Relaxed structures from a DFT study of an adlayer of acac on Ru(0001)

They can include metastable forms and reference structures, such as a clean host or a free molecule. Learned potentials proposed many of the starting structures, and made any amorphous part.

A slab (C5H7O2Ru64), relaxed in rev-vdW-DF2 with the first 32 atoms held:
78
Lattice="10.8425 0 0 -5.4212 9.3898 0 0 0 27.5" pbc="T T F"
Ru 0 1.565 6
Ru 2.711 1.565 6
Ru 5.421 1.565 6
Ru 8.132 1.565 6
Ru -1.355 3.912 6
Ru 1.355 3.912 6
Ru 4.066 3.912 6
Ru 6.777 3.912 6
Ru -2.711 6.26 6
Ru 0 6.26 6
Ru 2.711 6.26 6
Ru 5.421 6.26 6
Ru -4.066 8.607 6
Ru -1.355 8.607 6
Ru 1.355 8.607 6
Ru 4.066 8.607 6
Ru 1.355 0.783 8.138
Ru 4.066 0.783 8.138
Ru 6.777 0.783 8.138
Ru 9.487 0.783 8.138
Ru 0 3.13 8.138
Ru 2.711 3.13 8.138
Ru 5.421 3.13 8.138
Ru 8.132 3.13 8.138
Ru -1.355 5.477 8.138
Ru 1.355 5.477 8.138
Ru 4.066 5.477 8.138
Ru 6.777 5.477 8.138
Ru -2.711 7.825 8.138
Ru 0 7.825 8.138
Ru 2.711 7.825 8.138
Ru 5.421 7.825 8.138
Ru 2.717 6.256 10.239
Ru 0.006 1.562 10.276
Ru 2.713 1.565 10.272
Ru 5.435 1.564 10.276
Ru 8.129 1.57 10.277
Ru -1.361 3.912 10.277
Ru 1.353 3.908 10.262
Ru 4.069 3.905 10.26
Ru 6.783 3.909 10.265
Ru -2.703 6.249 10.276
Ru 0.008 6.262 10.267
Ru 5.43 6.261 10.26
Ru -4.065 8.605 10.272
Ru -1.35 8.605 10.275
Ru 1.357 8.6 10.267
Ru 4.069 8.611 10.262
Ru 1.344 0.789 12.33
Ru 4.019 0.815 12.319
Ru 9.509 0.803 12.323
Ru -0.007 3.102 12.323
Ru 2.716 3.133 12.322
Ru 5.416 3.148 12.329
Ru 8.122 3.135 12.334
Ru 4.101 5.457 12.309
Ru 6.758 5.474 12.328
Ru -2.762 7.85 12.318
Ru 5.422 7.819 12.321
Ru 6.753 0.772 12.367
Ru 1.39 5.444 12.387
Ru -1.357 5.503 12.367
Ru 2.758 7.812 12.387
Ru -0.07 7.865 12.453
O -0.534 6.526 14.068
O 0.86 8.937 14.067
C 0.68 5.912 14.37
C 1.999 8.191 14.369
C 1.871 6.744 14.462
H 8.569 0.512 15.014
H -0.226 4.059 15.011
H 2.708 6.26 14.972
C 0.54 4.774 15.355
C 2.914 8.881 15.356
H 1.49 4.236 15.475
H 3.855 8.327 15.473
H 0.222 5.17 16.336
H 2.413 8.954 16.337

A slab (C5H7O2Ru64), relaxed in rev-vdW-DF2 with the first 32 atoms held:
78
Lattice="10.8425 0 0 -5.4212 9.3898 0 0 0 27.5" pbc="T T F"
Ru 0 1.565 6
Ru 2.711 1.565 6
Ru 5.421 1.565 6
Ru 8.132 1.565 6
Ru -1.355 3.912 6
Ru 1.355 3.912 6
Ru 4.066 3.912 6
Ru 6.777 3.912 6
Ru -2.711 6.26 6
Ru 0 6.26 6
Ru 2.711 6.26 6
Ru 5.421 6.26 6
Ru -4.066 8.607 6
Ru -1.355 8.607 6
Ru 1.355 8.607 6
Ru 4.066 8.607 6
Ru 1.355 0.783 8.138
Ru 4.066 0.783 8.138
Ru 6.777 0.783 8.138
Ru 9.487 0.783 8.138
Ru 0 3.13 8.138
Ru 2.711 3.13 8.138
Ru 5.421 3.13 8.138
Ru 8.132 3.13 8.138
Ru -1.355 5.477 8.138
Ru 1.355 5.477 8.138
Ru 4.066 5.477 8.138
Ru 6.777 5.477 8.138
Ru -2.711 7.825 8.138
Ru 0 7.825 8.138
Ru 2.711 7.825 8.138
Ru 5.421 7.825 8.138
Ru 2.721 1.545 10.245
Ru 1.342 3.914 10.247
Ru 4.081 3.913 10.248
Ru 0.011 1.559 10.268
Ru 5.421 1.563 10.265
Ru 8.137 1.566 10.269
Ru -1.351 3.906 10.272
Ru 6.774 3.905 10.278
Ru -2.703 6.252 10.278
Ru 0.014 6.261 10.29
Ru 2.717 6.257 10.266
Ru 5.439 6.26 10.266
Ru -4.065 8.602 10.267
Ru -1.346 8.59 10.275
Ru 1.357 8.602 10.274
Ru 4.075 8.6 10.266
Ru 1.33 0.769 12.321
Ru 6.816 0.777 12.323
Ru 9.494 0.785 12.33
Ru -0.027 3.112 12.325
Ru 2.691 3.117 12.29
Ru 8.153 3.136 12.331
Ru -1.363 5.473 12.333
Ru 4.032 5.514 12.343
Ru 6.805 5.489 12.328
Ru -2.726 7.796 12.327
Ru 0.009 7.802 12.334
Ru 5.426 7.832 12.333
Ru 2.716 7.872 12.326
Ru 4.068 0.77 12.365
Ru 5.416 3.124 12.423
Ru 1.412 5.485 12.39
O 2.879 5.064 14.065
C 3.068 3.687 14.313
O 4.249 0.991 14.384
C 4.519 3.379 14.483
C 5.017 2.05 14.612
H 6.852 0.936 14.916
H 5.112 4.166 14.968
H 1.074 3.417 15.106
C 6.286 1.769 15.375
H 2.198 2.059 15.428
H 6.936 2.65 15.444
C 2.113 3.152 15.357
H 2.355 3.594 16.342
H 6.006 1.438 16.391

A slab (C5H7O2Ru64), relaxed in rev-vdW-DF2 with the first 32 atoms held:
78
Lattice="10.8425 0 0 -5.4212 9.3898 0 0 0 27.5" pbc="T T F"
Ru 0 1.565 6
Ru 2.711 1.565 6
Ru 5.421 1.565 6
Ru 8.132 1.565 6
Ru -1.355 3.912 6
Ru 1.355 3.912 6
Ru 4.066 3.912 6
Ru 6.777 3.912 6
Ru -2.711 6.26 6
Ru 0 6.26 6
Ru 2.711 6.26 6
Ru 5.421 6.26 6
Ru -4.066 8.607 6
Ru -1.355 8.607 6
Ru 1.355 8.607 6
Ru 4.066 8.607 6
Ru 1.355 0.783 8.138
Ru 4.066 0.783 8.138
Ru 6.777 0.783 8.138
Ru 9.487 0.783 8.138
Ru 0 3.13 8.138
Ru 2.711 3.13 8.138
Ru 5.421 3.13 8.138
Ru 8.132 3.13 8.138
Ru -1.355 5.477 8.138
Ru 1.355 5.477 8.138
Ru 4.066 5.477 8.138
Ru 6.777 5.477 8.138
Ru -2.711 7.825 8.138
Ru 0 7.825 8.138
Ru 2.711 7.825 8.138
Ru 5.421 7.825 8.138
Ru 0.002 1.561 10.27
Ru 2.715 1.558 10.279
Ru 5.425 1.564 10.28
Ru 8.143 1.559 10.278
Ru -1.349 3.902 10.264
Ru 1.36 3.91 10.27
Ru 4.073 3.908 10.271
Ru 6.788 3.905 10.268
Ru -2.711 6.254 10.261
Ru 0.013 6.252 10.264
Ru 2.717 6.257 10.271
Ru 5.425 6.255 10.273
Ru -4.062 8.604 10.264
Ru -1.349 8.597 10.265
Ru 1.356 8.606 10.264
Ru 4.079 8.606 10.275
Ru 1.391 0.809 12.323
Ru 4.046 0.771 12.323
Ru 0.013 3.147 12.327
Ru 2.706 3.103 12.319
Ru 5.426 3.128 12.316
Ru 8.14 3.162 12.322
Ru 6.817 5.44 12.314
Ru -1.357 5.476 12.328
Ru 1.319 5.457 12.321
Ru -2.666 7.827 12.316
Ru -0.038 7.795 12.313
Ru 2.684 7.824 12.348
Ru 6.736 0.801 12.357
Ru 9.498 0.799 12.363
Ru 4.072 5.455 12.358
Ru 5.475 7.82 12.405
H -4.596 8.114 14.045
H 6.586 1.241 14.34
O 9.304 0.593 14.424
O 4.12 5.701 14.406
C 4.199 7.02 14.425
C 2.94 7.758 14.515
C 2.847 9.191 14.558
C 5.498 7.624 14.842
H 2.099 7.184 14.914
C 6.997 0.439 15.04
H 6.131 6.847 15.289
H 0.778 9.111 15.257
H 5.358 8.498 15.492
H 7.228 1.049 15.931

A slab (C5H7O2Ru64), relaxed in rev-vdW-DF2 with the first 32 atoms held:
78
Lattice="10.8425 0 0 -5.4212 9.3898 0 0 0 27.5" pbc="T T F"
Ru 0 1.565 6
Ru 2.711 1.565 6
Ru 5.421 1.565 6
Ru 8.132 1.565 6
Ru -1.355 3.912 6
Ru 1.355 3.912 6
Ru 4.066 3.912 6
Ru 6.777 3.912 6
Ru -2.711 6.26 6
Ru 0 6.26 6
Ru 2.711 6.26 6
Ru 5.421 6.26 6
Ru -4.066 8.607 6
Ru -1.355 8.607 6
Ru 1.355 8.607 6
Ru 4.066 8.607 6
Ru 1.355 0.783 8.138
Ru 4.066 0.783 8.138
Ru 6.777 0.783 8.138
Ru 9.487 0.783 8.138
Ru 0 3.13 8.138
Ru 2.711 3.13 8.138
Ru 5.421 3.13 8.138
Ru 8.132 3.13 8.138
Ru -1.355 5.477 8.138
Ru 1.355 5.477 8.138
Ru 4.066 5.477 8.138
Ru 6.777 5.477 8.138
Ru -2.711 7.825 8.138
Ru 0 7.825 8.138
Ru 2.711 7.825 8.138
Ru 5.421 7.825 8.138
Ru 0.004 1.56 10.278
Ru 2.722 1.56 10.274
Ru 5.422 1.56 10.273
Ru 8.141 1.56 10.277
Ru -1.348 3.902 10.265
Ru 1.358 3.907 10.27
Ru 4.074 3.909 10.28
Ru 6.788 3.907 10.27
Ru -2.707 6.257 10.263
Ru 0.009 6.256 10.263
Ru 2.715 6.255 10.267
Ru 5.429 6.255 10.268
Ru -4.06 8.6 10.27
Ru -1.348 8.595 10.267
Ru 1.364 8.599 10.271
Ru 4.072 8.602 10.267
Ru 4.069 0.777 12.312
Ru 2.728 3.148 12.325
Ru 5.414 3.147 12.324
Ru 0 3.176 12.325
Ru 8.143 3.177 12.323
Ru 1.343 5.446 12.323
Ru 4.066 5.44 12.317
Ru 6.792 5.448 12.322
Ru -1.355 5.473 12.328
Ru -2.671 7.805 12.316
Ru -0.032 7.802 12.317
Ru 2.697 7.796 12.344
Ru 5.443 7.796 12.344
Ru 1.401 0.806 12.369
Ru 6.74 0.806 12.37
Ru 9.492 0.809 12.373
H 2.017 0.71 14.215
H 6.125 0.738 14.213
O 2.659 7.996 14.391
O 5.475 7.99 14.393
C 2.79 9.291 14.513
C 5.349 9.284 14.518
C 9.493 0.571 14.557
C 1.139 0.657 14.967
C 7.003 0.668 14.965
H 9.496 1.573 14.992
H 0.923 1.679 15.296
H 7.227 1.685 15.304
H 1.637 0.079 15.764
H 6.501 0.086 15.756

A slab (C5H7O2Ru64), relaxed in rev-vdW-DF2 with the first 32 atoms held:
78
Lattice="10.8425 0 0 -5.4212 9.3898 0 0 0 27.5" pbc="T T F"
Ru 0 1.565 6
Ru 2.711 1.565 6
Ru 5.421 1.565 6
Ru 8.132 1.565 6
Ru -1.355 3.912 6
Ru 1.355 3.912 6
Ru 4.066 3.912 6
Ru 6.777 3.912 6
Ru -2.711 6.26 6
Ru 0 6.26 6
Ru 2.711 6.26 6
Ru 5.421 6.26 6
Ru -4.066 8.607 6
Ru -1.355 8.607 6
Ru 1.355 8.607 6
Ru 4.066 8.607 6
Ru 1.355 0.783 8.138
Ru 4.066 0.783 8.138
Ru 6.777 0.783 8.138
Ru 9.487 0.783 8.138
Ru 0 3.13 8.138
Ru 2.711 3.13 8.138
Ru 5.421 3.13 8.138
Ru 8.132 3.13 8.138
Ru -1.355 5.477 8.138
Ru 1.355 5.477 8.138
Ru 4.066 5.477 8.138
Ru 6.777 5.477 8.138
Ru -2.711 7.825 8.138
Ru 0 7.825 8.138
Ru 2.711 7.825 8.138
Ru 5.421 7.825 8.138
Ru 0.013 1.566 10.277
Ru 2.718 1.563 10.266
Ru 5.43 1.56 10.264
Ru 8.135 1.564 10.272
Ru -1.351 3.908 10.263
Ru 1.363 3.909 10.269
Ru 4.071 3.912 10.258
Ru 6.786 3.913 10.264
Ru -2.704 6.257 10.27
Ru 0.006 6.26 10.281
Ru 2.719 6.26 10.272
Ru 5.429 6.252 10.27
Ru -4.063 8.605 10.267
Ru -1.347 8.603 10.273
Ru 1.359 8.602 10.268
Ru 4.072 8.6 10.273
Ru 1.342 0.8 12.321
Ru 4.086 0.838 12.319
Ru 6.8 0.802 12.325
Ru 9.493 0.781 12.325
Ru -0.002 3.087 12.32
Ru 2.73 3.109 12.319
Ru 5.419 3.136 12.332
Ru 8.123 3.106 12.323
Ru -1.368 5.452 12.345
Ru 4.094 5.476 12.325
Ru 6.753 5.455 12.32
Ru 2.752 7.847 12.321
Ru 5.395 7.82 12.322
Ru 1.404 5.461 12.372
Ru -2.729 7.83 12.353
Ru 0.018 7.86 12.406
H 1.624 4.876 14.207
O -1.156 5.534 14.391
O -2.589 7.978 14.437
C -0.107 6.31 14.499
C -0.198 7.751 14.621
C -1.446 8.457 14.774
C 1.172 5.654 14.935
H 3.236 1.057 15.15
H 0.67 8.24 15.069
H 1.961 6.357 15.222
C 3.974 0.352 15.56
H 4.963 0.826 15.6
H 0.933 4.969 15.768
H 3.657 0.104 16.589

A slab (C10H14O4Ru64), relaxed in rev-vdW-DF2 with the first 32 atoms held:
92
Lattice="10.8425 0 0 -5.4212 9.3898 0 0 0 27.5" pbc="T T F"
Ru 0 1.565 6
Ru 2.711 1.565 6
Ru 5.421 1.565 6
Ru 8.132 1.565 6
Ru -1.355 3.912 6
Ru 1.355 3.912 6
Ru 4.066 3.912 6
Ru 6.777 3.912 6
Ru -2.711 6.26 6
Ru 0 6.26 6
Ru 2.711 6.26 6
Ru 5.421 6.26 6
Ru -4.066 8.607 6
Ru -1.355 8.607 6
Ru 1.355 8.607 6
Ru 4.066 8.607 6
Ru 1.355 0.783 8.138
Ru 4.066 0.783 8.138
Ru 6.777 0.783 8.138
Ru 9.487 0.783 8.138
Ru 0 3.13 8.138
Ru 2.711 3.13 8.138
Ru 5.421 3.13 8.138
Ru 8.132 3.13 8.138
Ru -1.355 5.477 8.138
Ru 1.355 5.477 8.138
Ru 4.066 5.477 8.138
Ru 6.777 5.477 8.138
Ru -2.711 7.825 8.138
Ru 0 7.825 8.138
Ru 2.711 7.825 8.138
Ru 5.421 7.825 8.138
Ru 0.007 1.563 10.271
Ru 2.723 1.569 10.266
Ru 5.428 1.563 10.27
Ru 8.149 1.565 10.255
Ru -1.347 3.91 10.27
Ru 1.364 3.91 10.265
Ru 4.073 3.911 10.288
Ru 6.789 3.911 10.27
Ru -2.704 6.261 10.276
Ru 0.016 6.257 10.267
Ru 2.718 6.257 10.289
Ru 5.433 6.259 10.263
Ru -4.056 8.604 10.275
Ru -1.341 8.606 10.275
Ru 1.364 8.605 10.269
Ru 4.078 8.607 10.27
Ru 4.092 0.741 12.309
Ru 6.792 0.789 12.304
Ru 9.44 0.804 12.303
Ru 2.716 3.115 12.338
Ru 8.128 3.07 12.3
Ru 1.348 5.481 12.339
Ru 6.796 5.478 12.328
Ru -2.664 7.85 12.299
Ru 5.434 7.836 12.329
Ru -0.016 7.863 12.31
Ru 1.376 0.756 12.356
Ru -0.028 3.11 12.369
Ru 5.448 3.086 12.363
Ru -1.366 5.502 12.352
Ru 4.073 5.476 12.351
Ru 2.693 7.863 12.371
H 1.741 0.201 14.159
H 5.833 2.614 14.204
H -1.661 6.069 14.176
H 2.407 8.423 14.179
O 2.529 2.978 14.394
O 1.129 5.378 14.396
O 6.659 5.382 14.389
O 5.263 7.786 14.386
C 1.344 2.416 14.482
C 0.058 4.621 14.484
C 5.475 4.832 14.507
C 4.246 5.59 14.531
C 4.193 7.034 14.492
C 0.122 3.181 14.553
C 1.308 0.98 14.904
H 3.359 5.074 14.908
C -1.21 5.295 14.911
C 2.935 7.716 14.94
H -0.75 2.671 14.968
C 5.447 3.403 14.961
H 0.318 0.62 15.2
H -2.016 4.608 15.187
H 4.465 3.07 15.306
H 2.171 7.025 15.307
H 2.042 0.835 15.715
H 6.221 3.275 15.737
H -0.977 5.986 15.74
H 3.205 8.473 15.695

A slab (C10H14O4Ru64), relaxed in rev-vdW-DF2 with the first 32 atoms held:
92
Lattice="10.8425 0 0 -5.4212 9.3898 0 0 0 27.5" pbc="T T F"
Ru 0 1.565 6
Ru 2.711 1.565 6
Ru 5.421 1.565 6
Ru 8.132 1.565 6
Ru -1.355 3.912 6
Ru 1.355 3.912 6
Ru 4.066 3.912 6
Ru 6.777 3.912 6
Ru -2.711 6.26 6
Ru 0 6.26 6
Ru 2.711 6.26 6
Ru 5.421 6.26 6
Ru -4.066 8.607 6
Ru -1.355 8.607 6
Ru 1.355 8.607 6
Ru 4.066 8.607 6
Ru 1.355 0.783 8.138
Ru 4.066 0.783 8.138
Ru 6.777 0.783 8.138
Ru 9.487 0.783 8.138
Ru 0 3.13 8.138
Ru 2.711 3.13 8.138
Ru 5.421 3.13 8.138
Ru 8.132 3.13 8.138
Ru -1.355 5.477 8.138
Ru 1.355 5.477 8.138
Ru 4.066 5.477 8.138
Ru 6.777 5.477 8.138
Ru -2.711 7.825 8.138
Ru 0 7.825 8.138
Ru 2.711 7.825 8.138
Ru 5.421 7.825 8.138
Ru 0.007 1.563 10.271
Ru 2.723 1.569 10.267
Ru 5.428 1.563 10.27
Ru 8.149 1.565 10.255
Ru -1.347 3.91 10.27
Ru 1.364 3.911 10.265
Ru 4.072 3.911 10.289
Ru 6.789 3.911 10.27
Ru -2.704 6.261 10.275
Ru 0.016 6.258 10.267
Ru 2.718 6.257 10.288
Ru 5.432 6.259 10.263
Ru -4.056 8.603 10.275
Ru -1.341 8.606 10.275
Ru 1.363 8.605 10.269
Ru 4.078 8.607 10.271
Ru 4.091 0.741 12.309
Ru 6.792 0.79 12.304
Ru 9.44 0.804 12.302
Ru 2.714 3.116 12.339
Ru 8.128 3.071 12.3
Ru 1.348 5.484 12.338
Ru 6.795 5.477 12.328
Ru 5.435 7.836 12.329
Ru -2.665 7.851 12.299
Ru -0.016 7.864 12.31
Ru 1.375 0.756 12.354
Ru -0.029 3.11 12.369
Ru 5.447 3.087 12.364
Ru -1.366 5.502 12.355
Ru 4.072 5.476 12.351
Ru 2.693 7.864 12.371
H 1.735 0.221 14.172
H 5.835 2.609 14.198
H -1.677 6.083 14.161
H 2.412 8.422 14.182
O 2.517 2.985 14.396
O 1.128 5.391 14.395
O 6.658 5.374 14.389
O 5.268 7.782 14.387
C 1.328 2.43 14.485
C 0.051 4.641 14.48
C 5.473 4.827 14.505
C 4.246 5.588 14.532
C 4.197 7.032 14.494
C 0.11 3.2 14.552
C 1.285 0.995 14.909
H 3.358 5.074 14.909
C -1.214 5.32 14.904
C 2.941 7.717 14.945
H -0.765 2.695 14.967
C 5.442 3.396 14.956
H 0.291 0.634 15.187
H -2.017 4.637 15.197
H 4.458 3.062 15.295
H 2.178 7.028 15.314
H 2.004 0.852 15.735
H 6.212 3.265 15.735
H -0.976 6.027 15.719
H 3.214 8.475 15.697

A slab (C10H14O4Ru64), relaxed in rev-vdW-DF2 with the first 32 atoms held:
92
Lattice="10.8425 0 0 -5.4212 9.3898 0 0 0 27.5" pbc="T T F"
Ru 0 1.565 6
Ru 2.711 1.565 6
Ru 5.421 1.565 6
Ru 8.132 1.565 6
Ru -1.355 3.912 6
Ru 1.355 3.912 6
Ru 4.066 3.912 6
Ru 6.777 3.912 6
Ru -2.711 6.26 6
Ru 0 6.26 6
Ru 2.711 6.26 6
Ru 5.421 6.26 6
Ru -4.066 8.607 6
Ru -1.355 8.607 6
Ru 1.355 8.607 6
Ru 4.066 8.607 6
Ru 1.355 0.783 8.138
Ru 4.066 0.783 8.138
Ru 6.777 0.783 8.138
Ru 9.487 0.783 8.138
Ru 0 3.13 8.138
Ru 2.711 3.13 8.138
Ru 5.421 3.13 8.138
Ru 8.132 3.13 8.138
Ru -1.355 5.477 8.138
Ru 1.355 5.477 8.138
Ru 4.066 5.477 8.138
Ru 6.777 5.477 8.138
Ru -2.711 7.825 8.138
Ru 0 7.825 8.138
Ru 2.711 7.825 8.138
Ru 5.421 7.825 8.138
Ru 6.784 3.903 10.242
Ru -2.684 6.264 10.236
Ru 5.419 6.272 10.243
Ru 5.432 1.55 10.28
Ru -0.002 1.556 10.276
Ru 2.717 1.563 10.267
Ru 8.134 1.575 10.288
Ru -1.355 3.917 10.266
Ru 1.362 3.911 10.272
Ru 4.071 3.912 10.254
Ru 0.015 6.264 10.284
Ru 2.717 6.251 10.292
Ru -4.052 8.6 10.267
Ru -1.345 8.605 10.28
Ru 1.367 8.606 10.274
Ru 4.07 8.604 10.275
Ru 1.338 0.771 12.321
Ru 9.527 0.784 12.319
Ru 0.026 3.103 12.314
Ru 2.663 3.123 12.305
Ru 5.38 3.174 12.309
Ru 1.363 5.421 12.323
Ru 6.762 5.509 12.292
Ru -2.753 7.824 12.314
Ru 5.457 7.864 12.313
Ru 4.021 0.786 12.363
Ru 6.795 0.797 12.351
Ru 8.136 3.16 12.412
Ru 4.1 5.407 12.359
Ru -1.36 5.466 12.364
Ru 0.013 7.814 12.384
Ru 2.744 7.826 12.351
O 5.08 4.335 14.073
H 3.795 1.333 14.221
C 6.369 4.892 14.298
O 6.604 0.732 14.403
O -1.523 5.219 14.402
O 2.672 7.782 14.431
C 7.37 3.8 14.461
C 0.142 9.33 14.5
C -2.074 4.014 14.593
C 0.264 7.89 14.58
C 1.539 7.216 14.691
C 4.278 0.578 14.948
H -0.213 2.95 14.948
H 6.987 2.858 14.876
H -0.588 7.345 14.998
H 2.434 5.286 15.066
H 5.57 6.727 15.121
H -1.913 9.246 15.243
H 0.633 5.342 15.298
H 9.156 2.033 15.399
C -1.231 3.032 15.371
C 1.578 5.89 15.404
C 6.336 5.972 15.358
H -3.527 6.464 15.431
H 4.509 1.271 15.777
H 6.089 5.524 16.34
H -1.127 3.41 16.406
H 1.731 6.108 16.478

A slab (C10H14O4Ru64), relaxed in rev-vdW-DF2 with the first 32 atoms held:
92
Lattice="10.8425 0 0 -5.4212 9.3898 0 0 0 27.5" pbc="T T F"
Ru 0 1.565 6
Ru 2.711 1.565 6
Ru 5.421 1.565 6
Ru 8.132 1.565 6
Ru -1.355 3.912 6
Ru 1.355 3.912 6
Ru 4.066 3.912 6
Ru 6.777 3.912 6
Ru -2.711 6.26 6
Ru 0 6.26 6
Ru 2.711 6.26 6
Ru 5.421 6.26 6
Ru -4.066 8.607 6
Ru -1.355 8.607 6
Ru 1.355 8.607 6
Ru 4.066 8.607 6
Ru 1.355 0.783 8.138
Ru 4.066 0.783 8.138
Ru 6.777 0.783 8.138
Ru 9.487 0.783 8.138
Ru 0 3.13 8.138
Ru 2.711 3.13 8.138
Ru 5.421 3.13 8.138
Ru 8.132 3.13 8.138
Ru -1.355 5.477 8.138
Ru 1.355 5.477 8.138
Ru 4.066 5.477 8.138
Ru 6.777 5.477 8.138
Ru -2.711 7.825 8.138
Ru 0 7.825 8.138
Ru 2.711 7.825 8.138
Ru 5.421 7.825 8.138
Ru 0.007 1.564 10.271
Ru 2.723 1.57 10.267
Ru 5.428 1.563 10.27
Ru 8.148 1.566 10.254
Ru -1.347 3.911 10.271
Ru 1.363 3.911 10.265
Ru 4.072 3.911 10.289
Ru 6.789 3.911 10.27
Ru -2.704 6.261 10.275
Ru 0.016 6.258 10.267
Ru 2.718 6.258 10.288
Ru 5.432 6.26 10.263
Ru -4.056 8.604 10.275
Ru -1.342 8.607 10.275
Ru 1.364 8.606 10.269
Ru 4.078 8.608 10.27
Ru 4.09 0.742 12.309
Ru 6.791 0.791 12.304
Ru 9.44 0.805 12.302
Ru 2.713 3.116 12.339
Ru 8.127 3.071 12.3
Ru 1.348 5.485 12.338
Ru 6.794 5.478 12.328
Ru 5.434 7.838 12.328
Ru -2.665 7.852 12.299
Ru -0.016 7.865 12.31
Ru 1.375 0.757 12.353
Ru -0.029 3.11 12.369
Ru 5.447 3.086 12.362
Ru -1.366 5.503 12.355
Ru 4.072 5.476 12.351
Ru 2.693 7.864 12.372
H 1.732 0.229 14.177
H 5.857 2.632 14.208
H -1.679 6.091 14.158
H 2.375 8.405 14.173
O 2.514 2.99 14.396
O 1.128 5.398 14.394
O 6.654 5.384 14.39
O 5.264 7.791 14.385
C 1.325 2.438 14.486
C 0.05 4.65 14.48
C 5.469 4.839 14.508
C 4.241 5.598 14.531
C 4.191 7.043 14.491
C 0.107 3.209 14.553
C 1.28 1.003 14.913
H 3.353 5.085 14.908
C -1.214 5.331 14.903
C 2.935 7.728 14.941
H -0.768 2.705 14.968
C 5.438 3.409 14.959
H 0.285 0.643 15.188
H -2.017 4.649 15.2
H 4.45 3.068 15.279
H 2.184 7.039 15.337
H 1.995 0.862 15.742
H -0.975 6.041 15.714
H 3.21 8.508 15.67
H 6.192 3.285 15.756

A slab (C15H21O6Ru64), relaxed in rev-vdW-DF2 with the first 32 atoms held:
106
Lattice="10.8425 0 0 -5.4212 9.3898 0 0 0 27.5" pbc="T T F"
Ru 0 1.565 6
Ru 2.711 1.565 6
Ru 5.421 1.565 6
Ru 8.132 1.565 6
Ru -1.355 3.912 6
Ru 1.355 3.912 6
Ru 4.066 3.912 6
Ru 6.777 3.912 6
Ru -2.711 6.26 6
Ru 0 6.26 6
Ru 2.711 6.26 6
Ru 5.421 6.26 6
Ru -4.066 8.607 6
Ru -1.355 8.607 6
Ru 1.355 8.607 6
Ru 4.066 8.607 6
Ru 1.355 0.783 8.138
Ru 4.066 0.783 8.138
Ru 6.777 0.783 8.138
Ru 9.487 0.783 8.138
Ru 0 3.13 8.138
Ru 2.711 3.13 8.138
Ru 5.421 3.13 8.138
Ru 8.132 3.13 8.138
Ru -1.355 5.477 8.138
Ru 1.355 5.477 8.138
Ru 4.066 5.477 8.138
Ru 6.777 5.477 8.138
Ru -2.711 7.825 8.138
Ru 0 7.825 8.138
Ru 2.711 7.825 8.138
Ru 5.421 7.825 8.138
Ru 0.005 1.561 10.28
Ru 2.728 1.559 10.275
Ru 5.434 1.558 10.268
Ru 8.136 1.565 10.263
Ru -1.357 3.924 10.274
Ru 1.362 3.908 10.263
Ru 4.058 3.919 10.269
Ru 6.784 3.894 10.268
Ru -2.707 6.264 10.269
Ru 0.007 6.255 10.276
Ru 2.711 6.251 10.269
Ru 5.438 6.263 10.27
Ru -4.062 8.605 10.261
Ru -1.351 8.605 10.275
Ru 1.36 8.605 10.275
Ru 4.063 8.594 10.275
Ru 1.373 0.8 12.305
Ru 4.084 0.766 12.303
Ru 9.495 0.757 12.302
Ru -0.024 3.131 12.305
Ru 2.701 3.138 12.339
Ru 5.404 3.119 12.318
Ru 8.132 3.114 12.342
Ru -1.346 5.499 12.301
Ru 4.071 5.497 12.324
Ru 6.796 5.461 12.323
Ru 0.003 7.82 12.31
Ru 2.694 7.819 12.3
Ru 5.438 7.831 12.338
Ru 6.772 0.748 12.481
Ru 1.332 5.495 12.479
Ru -2.679 7.84 12.476
O 8.053 2.699 14.346
O 2.385 3.409 14.345
O 5.831 7.969 14.343
H 1.374 1.15 14.44
C 7.734 1.395 14.39
H -0.328 2.961 14.43
O 5.229 3.06 14.407
C 1.41 4.331 14.391
O 6.948 5.347 14.412
O 4.096 5.687 14.412
C -3.724 8.352 14.387
H 9.784 0.572 14.452
C 6.337 0.97 14.63
C 1.731 5.753 14.633
C -2.652 7.362 14.626
C 1.897 0.332 14.999
C 8.813 0.532 15.007
C 0.12 3.819 14.994
H 2.954 0.616 15.071
C 5.448 2.024 15.079
H -0.652 4.594 15.068
C 3.087 6.006 15.082
C -3.112 6.063 15.08
H 3.103 8.867 15.076
H 6.246 0.025 15.178
H 0.953 6.3 15.178
H -1.79 7.762 15.171
H 1.432 0.347 16.005
H 9.055 0.925 16.015
H 0.335 3.401 15.998
C 4.87 1.978 16.469
H 3.948 2.573 16.505
H 8.01 4.498 16.515
C -2.78 5.594 16.472
C 3.33 6.531 16.473
H 4.3 7.045 16.51
H 4.681 0.947 16.798
H -1.79 5.948 16.795
H 2.524 7.2 16.804
H 5.607 2.42 17.164
H 3.356 5.672 17.166
H 7.316 6.016 17.167
